Relaxed crystal structures

Sb8O(NO3)(PO4)7 (Cm), relaxed in rev-vdW-DF2:
{"group": "Cm", "cell": {"a": 13.059, "b": 13.884, "c": 9.281, "beta": 128.33}, "sites": [["Sb", "2a", 0, 0, 0], ["Sb", "2a", 0.0075, 0, 0.4953], ["Sb", "2a", 0.493, 0, 0.0426], ["Sb", "2a", 0.5102, 0, 0.4777], ["Sb", "4b", 0.1739, 0.2686, 0.9852], ["Sb", "4b", 0.1861, 0.2448, 0.4853], ["P", "2a", 0.2882, 0, 0.5391], ["P", "2a", 0.7819, 0, 0.0413], ["P", "2a", 0.7936, 0, 0.5504], ["P", "4b", 0.399, 0.2535, 0.9457], ["P", "4b", 0.404, 0.2486, 0.4392], ["O", "2a", 0.2777, 0, 0.8698], ["O", "2a", 0.3169, 0, 0.3985], ["O", "2a", 0.4154, 0, 0.7366], ["O", "2a", 0.4595, 0, 0.2303], ["O", "2a", 0.802, 0, 0.8934], ["O", "2a", 0.8151, 0, 0.4021], ["O", "2a", 0.9249, 0, 0.2235], ["O", "2a", 0.9381, 0, 0.7375], ["O", "4b", 0.1965, 0.0875, 0.4954], ["O", "4b", 0.1977, 0.0776, 0.9871], ["O", "4b", 0.2011, 0.4138, 0.0242], ["O", "4b", 0.2187, 0.41, 0.5325], ["O", "4b", 0.2576, 0.2485, 0.2536], ["O", "4b", 0.2603, 0.2424, 0.7548], ["O", "4b", 0.3671, 0.2632, 0.0814], ["O", "4b", 0.3811, 0.2427, 0.5856], ["O", "4b", 0.4751, 0.3418, 0.9574], ["O", "4b", 0.4791, 0.3401, 0.4627], ["O", "4b", 0.4841, 0.1633, 0.4544], ["O", "4b", 0.4887, 0.166, 0.9958], ["N", "2a", 0.2257, 0, 0.9533]]}

GaSb7(PO4)8 (Cm), relaxed in rev-vdW-DF2:
{"group": "Cm", "cell": {"a": 13.396, "b": 13.511, "c": 9.568, "beta": 130.15}, "sites": [["Ga", "2a", 0, 0, 0], ["Sb", "2a", 0.0747, 0, 0.5708], ["Sb", "2a", 0.5724, 0, 0.573], ["Sb", "2a", 0.5806, 0, 0.0871], ["Sb", "4b", 0.2483, 0.249, 0.0574], ["Sb", "4b", 0.2547, 0.2499, 0.5605], ["P", "2a", 0.3551, 0, 0.1125], ["P", "2a", 0.3652, 0, 0.6371], ["P", "2a", 0.8452, 0, 0.1254], ["P", "2a", 0.8456, 0, 0.5915], ["P", "4b", 0.4684, 0.2498, 0.5125], ["P", "4b", 0.4739, 0.2686, 0.0266], ["O", "2a", 0.3853, 0, 0.4938], ["O", "2a", 0.3882, 0, 0.9818], ["O", "2a", 0.4936, 0, 0.3075], ["O", "2a", 0.5095, 0, 0.8263], ["O", "2a", 0.8451, 0, 0.9623], ["O", "2a", 0.8817, 0, 0.4667], ["O", "2a", 0.9793, 0, 0.7895], ["O", "2a", 0.9933, 0, 0.3007], ["O", "4b", 0.0465, 0.1597, 0.5343], ["O", "4b", 0.0529, 0.3392, 0.5469], ["O", "4b", 0.0538, 0.1336, 0.0723], ["O", "4b", 0.0603, 0.3183, 0.0579], ["O", "4b", 0.2603, 0.4103, 0.5522], ["O", "4b", 0.2685, 0.4105, 0.1124], ["O", "4b", 0.2747, 0.0912, 0.078], ["O", "4b", 0.2877, 0.0903, 0.6177], ["O", "4b", 0.3267, 0.2435, 0.3237], ["O", "4b", 0.3377, 0.2712, 0.8284], ["O", "4b", 0.4399, 0.2612, 0.1543], ["O", "4b", 0.4448, 0.2531, 0.6527]]}

InSb7(PO4)8 (Cm), relaxed in rev-vdW-DF2:
{"group": "Cm", "cell": {"a": 12.92, "b": 13.707, "c": 9.533, "beta": 129.68}, "sites": [["In", "2a", 0, 0, 0], ["Sb", "2a", 0.0037, 0, 0.473], ["Sb", "2a", 0.4995, 0, 0.4668], ["Sb", "2a", 0.503, 0, 0.9679], ["Sb", "4b", 0.3332, 0.2499, 0.4838], ["Sb", "4b", 0.3354, 0.2442, 0.9845], ["P", "2a", 0.2163, 0, 0.926], ["P", "2a", 0.2298, 0, 0.4498], ["P", "2a", 0.7211, 0, 0.4175], ["P", "2a", 0.7276, 0, 0.92], ["P", "4b", 0.1079, 0.2454, 0.0235], ["P", "4b", 0.1114, 0.2501, 0.5298], ["O", "2a", 0.0718, 0, 0.7353], ["O", "2a", 0.0816, 0, 0.2699], ["O", "2a", 0.1939, 0, 0.0662], ["O", "2a", 0.2117, 0, 0.597], ["O", "2a", 0.5739, 0, 0.2293], ["O", "2a", 0.5815, 0, 0.7337], ["O", "2a", 0.7006, 0, 0.5619], ["O", "2a", 0.7046, 0, 0.0619], ["O", "4b", 0.0168, 0.1576, 0.9795], ["O", "4b", 0.0255, 0.1623, 0.5007], ["O", "4b", 0.0286, 0.3358, 0.0069], ["O", "4b", 0.0315, 0.3401, 0.5092], ["O", "4b", 0.134, 0.2511, 0.3877], ["O", "4b", 0.1356, 0.2533, 0.8872], ["O", "4b", 0.2513, 0.2391, 0.2157], ["O", "4b", 0.2572, 0.2462, 0.7186], ["O", "4b", 0.3011, 0.4107, 0.4369], ["O", "4b", 0.3022, 0.0881, 0.9506], ["O", "4b", 0.3119, 0.0885, 0.4696], ["O", "4b", 0.3143, 0.4133, 0.9435]]}

BiSb7(PO4)8 (Cm), relaxed in rev-vdW-DF2:
{"group": "Cm", "cell": {"a": 13.071, "b": 13.806, "c": 9.472, "beta": 129.87}, "sites": [["Bi", "2a", 0, 0, 0], ["Sb", "2a", 0.0162, 0, 0.5164], ["Sb", "2a", 0.5129, 0, 0.5131], ["Sb", "2a", 0.5144, 0, 0.013], ["Sb", "4b", 0.3437, 0.2487, 0.5321], ["Sb", "4b", 0.3455, 0.2473, 0.0324], ["P", "2a", 0.2351, 0, 0.474], ["P", "2a", 0.2368, 0, 0.9746], ["P", "2a", 0.736, 0, 0.4714], ["P", "2a", 0.7364, 0, 0.9708], ["P", "4b", 0.1222, 0.2499, 0.5744], ["P", "4b", 0.1225, 0.2516, 0.0734], ["O", "2a", 0.0893, 0, 0.2877], ["O", "2a", 0.0904, 0, 0.7837], ["O", "2a", 0.2146, 0, 0.6199], ["O", "2a", 0.216, 0, 0.1174], ["O", "2a", 0.5907, 0, 0.281], ["O", "2a", 0.5909, 0, 0.7808], ["O", "2a", 0.7126, 0, 0.6143], ["O", "2a", 0.7138, 0, 0.1131], ["O", "4b", 0.0358, 0.1653, 0.0409], ["O", "4b", 0.0406, 0.1614, 0.5494], ["O", "4b", 0.0408, 0.3389, 0.5486], ["O", "4b", 0.0437, 0.3414, 0.0515], ["O", "4b", 0.1464, 0.2497, 0.4329], ["O", "4b", 0.1483, 0.2521, 0.9337], ["O", "4b", 0.267, 0.2484, 0.2651], ["O", "4b", 0.2677, 0.2497, 0.765], ["O", "4b", 0.3179, 0.0884, 0.4996], ["O", "4b", 0.3177, 0.0885, 0.9947], ["O", "4b", 0.3177, 0.4111, 0.4985], ["O", "4b", 0.3188, 0.4119, 0.9939]]}

AlSb7(PO4)8 (Cm), relaxed in rev-vdW-DF2:
{"group": "Cm", "cell": {"a": 13.436, "b": 13.492, "c": 9.572, "beta": 130.29}, "sites": [["Al", "2a", 0, 0, 0], ["Sb", "2a", 0.0816, 0, 0.5769], ["Sb", "2a", 0.5764, 0, 0.5745], ["Sb", "2a", 0.5888, 0, 0.0919], ["Sb", "4b", 0.255, 0.2501, 0.057], ["Sb", "4b", 0.2598, 0.2501, 0.5622], ["P", "2a", 0.3582, 0, 0.1093], ["P", "2a", 0.3723, 0, 0.6428], ["P", "2a", 0.8455, 0, 0.5886], ["P", "2a", 0.8529, 0, 0.1313], ["P", "4b", 0.4738, 0.2501, 0.514], ["P", "4b", 0.4814, 0.2723, 0.0295], ["O", "2a", 0.0007, 0, 0.3074], ["O", "2a", 0.391, 0, 0.498], ["O", "2a", 0.3972, 0, 0.9855], ["O", "2a", 0.4933, 0, 0.3078], ["O", "2a", 0.5177, 0, 0.8315], ["O", "2a", 0.8547, 0, 0.9707], ["O", "2a", 0.8907, 0, 0.4752], ["O", "2a", 0.9703, 0, 0.7922], ["O", "4b", 0.0513, 0.1593, 0.534], ["O", "4b", 0.0545, 0.1265, 0.0745], ["O", "4b", 0.0604, 0.3389, 0.5553], ["O", "4b", 0.0694, 0.3129, 0.0603], ["O", "4b", 0.2574, 0.4101, 0.5381], ["O", "4b", 0.2758, 0.0913, 0.068], ["O", "4b", 0.2761, 0.4106, 0.1184], ["O", "4b", 0.2962, 0.0906, 0.6251], ["O", "4b", 0.3335, 0.2407, 0.3235], ["O", "4b", 0.3451, 0.2747, 0.8303], ["O", "4b", 0.4471, 0.2606, 0.1564], ["O", "4b", 0.4486, 0.2559, 0.6521]]}

ScSb7(PO4)8 (Cm), relaxed in rev-vdW-DF2:
{"group": "Cm", "cell": {"a": 12.907, "b": 13.685, "c": 9.497, "beta": 129.67}, "sites": [["Sc", "2a", 0, 0, 0], ["Sb", "2a", 0.0045, 0, 0.4726], ["Sb", "2a", 0.503, 0, 0.4681], ["Sb", "2a", 0.5054, 0, 0.969], ["Sb", "4b", 0.3373, 0.2441, 0.9881], ["Sb", "4b", 0.3379, 0.2498, 0.4867], ["P", "2a", 0.2164, 0, 0.9278], ["P", "2a", 0.2338, 0, 0.4484], ["P", "2a", 0.7247, 0, 0.4195], ["P", "2a", 0.7318, 0, 0.9237], ["P", "4b", 0.1097, 0.2445, 0.0252], ["P", "4b", 0.1152, 0.2497, 0.5319], ["O", "2a", 0.0723, 0, 0.7341], ["O", "2a", 0.0889, 0, 0.2607], ["O", "2a", 0.1896, 0, 0.063], ["O", "2a", 0.2112, 0, 0.5911], ["O", "2a", 0.5767, 0, 0.2316], ["O", "2a", 0.5858, 0, 0.7362], ["O", "2a", 0.7055, 0, 0.5657], ["O", "2a", 0.7069, 0, 0.0644], ["O", "4b", 0.0246, 0.1538, 0.9846], ["O", "4b", 0.0291, 0.162, 0.5034], ["O", "4b", 0.029, 0.3344, 0.0079], ["O", "4b", 0.0343, 0.3398, 0.509], ["O", "4b", 0.1371, 0.2545, 0.8877], ["O", "4b", 0.1381, 0.2497, 0.3897], ["O", "4b", 0.2546, 0.2403, 0.2173], ["O", "4b", 0.2607, 0.2466, 0.7217], ["O", "4b", 0.3026, 0.0882, 0.9524], ["O", "4b", 0.3045, 0.4108, 0.4378], ["O", "4b", 0.3177, 0.0885, 0.4728], ["O", "4b", 0.3193, 0.4137, 0.9486]]}

YSb7(PO4)8 (Cm), relaxed in rev-vdW-DF2:
{"group": "Cm", "cell": {"a": 12.94, "b": 13.79, "c": 9.427, "beta": 129.79}, "sites": [["Y", "2a", 0, 0, 0], ["Sb", "2a", 0.021, 0, 0.513], ["Sb", "2a", 0.5169, 0, 0.5073], ["Sb", "2a", 0.5188, 0, 0.0091], ["Sb", "4b", 0.3504, 0.2474, 0.5224], ["Sb", "4b", 0.3515, 0.2452, 0.0237], ["P", "2a", 0.2384, 0, 0.9723], ["P", "2a", 0.2439, 0, 0.4783], ["P", "2a", 0.7429, 0, 0.4659], ["P", "2a", 0.7438, 0, 0.9647], ["P", "4b", 0.1241, 0.2491, 0.0584], ["P", "4b", 0.1274, 0.2493, 0.5648], ["O", "2a", 0.0893, 0, 0.7811], ["O", "2a", 0.0998, 0, 0.2921], ["O", "2a", 0.2192, 0, 0.1155], ["O", "2a", 0.2254, 0, 0.6273], ["O", "2a", 0.5941, 0, 0.278], ["O", "2a", 0.5968, 0, 0.7763], ["O", "2a", 0.7221, 0, 0.1089], ["O", "2a", 0.7269, 0, 0.6172], ["O", "4b", 0.0364, 0.1605, 0.0131], ["O", "4b", 0.0439, 0.1618, 0.5406], ["O", "4b", 0.0458, 0.3382, 0.0444], ["O", "4b", 0.0464, 0.3391, 0.5397], ["O", "4b", 0.1502, 0.248, 0.4214], ["O", "4b", 0.1521, 0.2574, 0.9205], ["O", "4b", 0.269, 0.2425, 0.2518], ["O", "4b", 0.274, 0.2481, 0.7553], ["O", "4b", 0.3198, 0.0882, 0.9877], ["O", "4b", 0.3222, 0.4109, 0.4855], ["O", "4b", 0.3282, 0.4133, 0.985], ["O", "4b", 0.33, 0.0877, 0.5056]]}

InSb7(PO4)8 (P1), no spin, relaxed in rev-vdW-DF2:
{"group": "P1", "cell": {"a": 9.408, "b": 9.535, "c": 9.55, "alpha": 115.52, "beta": 117.74, "gamma": 92.11}, "sites": [["In", "1a", 0.0041, 0.0309, 0.0052], ["Sb", "1a", 0.0137, 0.0038, 0.4686], ["Sb", "1a", 0.5126, 0.4995, 0.4671], ["Sb", "1a", 0.491, 0.5239, 0.9524], ["Sb", "1a", 0.0806, 0.5849, 0.4838], ["Sb", "1a", 0.5795, 0.08, 0.4799], ["Sb", "1a", 0.0908, 0.5694, 0.9889], ["Sb", "1a", 0.5728, 0.0866, 0.9844], ["P", "1a", 0.225, 0.2204, 0.921], ["P", "1a", 0.2365, 0.2359, 0.4566], ["P", "1a", 0.7215, 0.7198, 0.4058], ["P", "1a", 0.7485, 0.7257, 0.9285], ["P", "1a", 0.8592, 0.3579, 0.025], ["P", "1a", 0.3352, 0.8647, 0.0122], ["P", "1a", 0.8613, 0.361, 0.5287], ["P", "1a", 0.365, 0.8597, 0.5317], ["O", "1a", 0.0993, 0.0625, 0.7337], ["O", "1a", 0.0709, 0.1156, 0.2734], ["O", "1a", 0.1869, 0.2174, 0.0601], ["O", "1a", 0.2345, 0.1875, 0.593], ["O", "1a", 0.5584, 0.5989, 0.2145], ["O", "1a", 0.6311, 0.5684, 0.7366], ["O", "1a", 0.7139, 0.6754, 0.5419], ["O", "1a", 0.6623, 0.7365, 0.0378], ["O", "1a", 0.8381, 0.1781, 0.9761], ["O", "1a", 0.1605, 0.8759, 0.9799], ["O", "1a", 0.8918, 0.2027, 0.5227], ["O", "1a", 0.1811, 0.8442, 0.479], ["O", "1a", 0.6974, 0.3928, 0.0123], ["O", "1a", 0.3332, 0.6888, -0.0272], ["O", "1a", 0.6734, 0.34, 0.4653], ["O", "1a", 0.3989, 0.7049, 0.5341], ["O", "1a", 0.8892, 0.3899, 0.3933], ["O", "1a", 0.3899, 0.8838, 0.3921], ["O", "1a", 0.8915, 0.3776, 0.8875], ["O", "1a", 0.3699, 0.8932, 0.8802], ["O", "1a", 0.0221, 0.4772, 0.2193], ["O", "1a", 0.4855, -0.0044, 0.2079], ["O", "1a", -0.0203, 0.5165, 0.7219], ["O", "1a", 0.4909, 0.0178, 0.7212], ["O", "1a", 0.8817, 0.6996, 0.4026], ["O", "1a", 0.7277, 0.8983, 0.4628], ["O", "1a", 0.2131, 0.3776, 0.9119], ["O", "1a", 0.4129, 0.2275, 0.9859], ["O", "1a", 0.2463, 0.4166, 0.5214], ["O", "1a", 0.3937, 0.2159, 0.445], ["O", "1a", 0.9256, 0.7136, 1.0302], ["O", "1a", 0.7634, 0.8808, 0.9142]]}
